Relaxed surfaces of ZnMg3S4 (P-43m)

Miller indices refer to the conventional cell with roughly a = 5.6 Å. A slab's termination, or an adsorbate's site, needn't be the most stable one. Unless it was free, the lattice is the bulk crystal's, which may come from another functional.

A (110) slab (9 Mg, 12 S and 3 Zn atoms), relaxed in r2SCAN with the first 8 atoms held:
24
Lattice="5.5941 0 0 0 7.9113 0 0 0 24.2593" pbc="T T F"
S 1.363 3.956 11.116
S 1.363 0 11.216
Mg 2.797 1.978 11.166
Mg 2.797 5.933 11.166
Zn 0 0 13.144
S 4.231 1.928 13.144
Mg 0 3.956 13.144
S 4.231 5.984 13.144
S 1.354 0 7.117
S 1.211 3.956 7.137
Mg 2.482 2.014 7.548
Mg 2.482 5.897 7.548
Mg 0.015 0 9.131
Zn 0.031 3.956 9.132
S 4.24 2.035 9.187
S 4.24 5.877 9.187
S 1.404 0 15.047
Mg 2.827 1.98 15.188
S 1.386 3.956 15.152
Mg 2.827 5.932 15.188
Zn 5.227 3.956 16.648
Mg 5.335 0 16.766
S 4.193 2.033 17.192
S 4.193 5.878 17.192

A (210) slab (30 Mg, 40 S and 10 Zn atoms), relaxed in r2SCAN:
80
Lattice="11.1883 0 0 0 12.5089 0 0 0 26.8289" pbc="T T F"
Mg 3.978 11.16 7.537
S 10.039 5.842 7.64
S 1.782 12.056 7.633
S 6.303 11.865 7.673
S 3.681 5.677 7.789
Mg 1.171 5.408 7.991
Mg 7.727 1.05 8.604
Zn 4.997 7.196 8.786
Mg 2.675 1.337 8.862
Zn 10.633 7.611 8.856
S 9.704 9.587 8.924
S 6.815 3.187 8.972
S 4.189 9.325 9.104
S 1.369 3.271 9.203
Mg 8.424 4.965 9.349
Mg 0.137 11.324 9.387
Mg 5.666 11.166 9.894
Mg 3.046 4.884 9.969
S 9.755 0.693 10.059
S 6.909 6.877 10.076
S 1.326 6.872 10.246
S 4.317 0.683 10.488
Mg 8.339 8.832 10.771
Zn 5.771 2.552 10.912
Zn 11.026 2.555 10.855
Mg 2.694 8.798 10.949
S 9.722 4.41 11.414
S 1.301 10.696 11.502
S 4.406 4.289 11.78
S 7.022 10.624 11.769
Mg 8.538 0.018 12.119
Mg 11.161 6.227 12.191
Mg 5.71 6.308 12.171
Mg 2.785 12.489 12.245
S 1.314 1.886 12.658
S 9.77 8.176 12.69
S 7.047 1.853 12.778
S 4.254 8.19 12.772
Mg 8.358 3.816 13.339
Zn 11.143 10 13.298
Mg 2.764 3.689 13.49
Zn 5.549 10.014 13.531
S 1.453 5.652 14.051
S 4.175 11.838 14.139
S 9.848 11.824 14.057
S 6.908 5.619 14.171
Mg 5.567 1.278 14.637
Mg 8.379 7.525 14.584
Mg 0.116 1.197 14.658
Mg 2.944 7.488 14.71
S 10 3.216 15.049
S 1.428 9.39 15.06
S 6.895 9.319 15.327
S 4.128 3.095 15.415
Zn 0.177 4.953 15.917
Mg 8.288 11.216 15.88
Zn 5.432 4.95 15.974
Mg 2.745 11.182 16.058
S 9.911 6.823 16.341
S 6.92 0.634 16.583
S 1.315 0.628 16.752
S 4.161 6.813 16.769
Mg 8.64 2.621 16.86
Mg 0.071 8.848 16.935
Mg 5.731 8.69 17.442
Mg 2.83 2.54 17.48
S 6.963 4.235 17.625
S 9.783 10.689 17.725
S 1.221 4.318 17.857
S 4.11 10.427 17.905
Zn 10.591 0.309 18.043
Mg 8.269 6.169 17.967
Zn 5.039 12.403 17.973
Mg 2.133 6.455 18.225
Mg 6.765 2.098 18.838
S 9.275 1.828 19.04
S 4.445 1.663 19.188
S 7.376 7.959 19.196
S 0.709 8.149 19.156
Mg 9.572 8.854 19.291

A (331) slab (24 Mg, 32 S and 8 Zn atoms), relaxed in r2SCAN with the first 32 atoms held:
64
Lattice="7.9113 0 0 3.9557 17.2423 0 0 0 23.6815" pbc="T T F"
S 7.911 11.774 9.727
S 2.028 3.211 9.792
S 5.883 3.211 9.792
S 3.956 11.751 9.824
Zn 3.956 4.537 10.105
Mg 7.911 4.537 10.105
Mg 5.933 13.159 10.105
Mg 9.889 13.159 10.105
S 7.911 17.219 11.01
S 2.028 8.656 11.075
S 5.883 8.656 11.075
S 3.956 17.196 11.108
Mg 1.978 1.361 11.388
Mg 5.933 1.361 11.388
Zn 3.956 9.982 11.388
Mg 7.911 9.982 11.388
S 3.956 5.422 12.294
S 7.911 5.399 12.391
S 5.883 14.101 12.359
S 9.939 14.101 12.359
Mg 1.978 6.806 12.671
Mg 5.933 6.806 12.671
Zn 3.956 15.427 12.671
Mg 7.911 15.427 12.671
S 1.928 2.303 13.642
S 5.984 2.303 13.642
S 3.956 10.867 13.577
S 7.911 10.844 13.675
Mg 3.956 3.63 13.955
Zn 7.911 3.63 13.955
Mg 5.933 12.251 13.955
Mg 9.889 12.251 13.955
S 3.956 0.715 7.073
S 5.981 9.507 7.143
S 9.842 9.507 7.143
S 7.911 0.902 7.151
Mg 3.956 10.527 7.745
Mg 2.033 1.821 7.794
Mg 5.879 1.821 7.794
Zn 7.911 10.332 7.876
Zn 7.911 16.041 8.354
S 5.963 14.896 8.503
S 9.859 14.896 8.503
Mg 3.956 16.18 8.544
S 3.956 6.191 8.557
S 7.911 6.33 8.613
Mg 2.008 7.566 8.619
Mg 5.904 7.566 8.619
Mg 1.979 0.241 14.717
Mg 5.933 0.241 14.717
Zn 7.911 8.884 14.703
Mg 3.956 8.88 14.753
S 3.956 16.241 15.05
S 1.904 7.699 15.102
S 6.007 7.699 15.102
S 7.911 16.214 15.133
Zn 7.911 14.075 16.037
Mg 1.925 5.47 16.072
Mg 5.986 5.47 16.072
Mg 3.956 14.117 16.132
S 7.911 4.183 16.265
S 3.956 4.363 16.302
S 5.997 12.96 16.315
S 9.826 12.96 16.315

A (211) slab (15 Mg, 20 S and 5 Zn atoms), relaxed in r2SCAN with the first 12 atoms held:
40
Lattice="7.9113 0 0 0 9.6893 0 0 0 25.768" pbc="T T F"
Mg 1.978 3.23 11.728
Mg 5.933 3.23 11.728
S 1.928 5.673 11.757
S 5.984 5.673 11.757
S 3.956 8.902 12.812
Zn 0 6.46 12.87
Mg 3.956 6.46 12.87
S 0 8.82 12.87
Mg 1.978 0 14.011
Mg 5.933 0 14.011
S 2.028 2.443 14.04
S 5.883 2.443 14.04
S 5.956 2.648 7.041
Mg 4.147 3.672 8.229
S 0.055 5.875 8.187
S 3.939 5.934 8.187
Zn 7.412 3.792 8.306
Mg 5.925 1.355 8.959
S 2.065 9.024 9.316
Mg 5.943 6.482 9.357
Mg 2.007 6.599 9.407
S 5.928 8.876 9.702
S 4 2.382 10.391
S 7.851 2.431 10.368
Zn 3.834 9.505 10.581
Mg 0.181 9.577 10.597
S 7.835 5.674 15.069
Mg 0.009 3.227 15.231
Zn 3.964 3.263 15.238
S 3.959 5.643 15.198
Mg 1.904 6.475 16.084
S 5.896 8.909 16.333
S 1.9 8.889 16.404
Mg 5.946 6.423 16.519
Zn 7.809 0.293 16.938
Mg 3.922 0.377 17.098
S 0.095 2.397 17.508
S 3.891 2.665 17.458
Mg 6.004 3.568 18.209
S 6.306 5.79 18.696
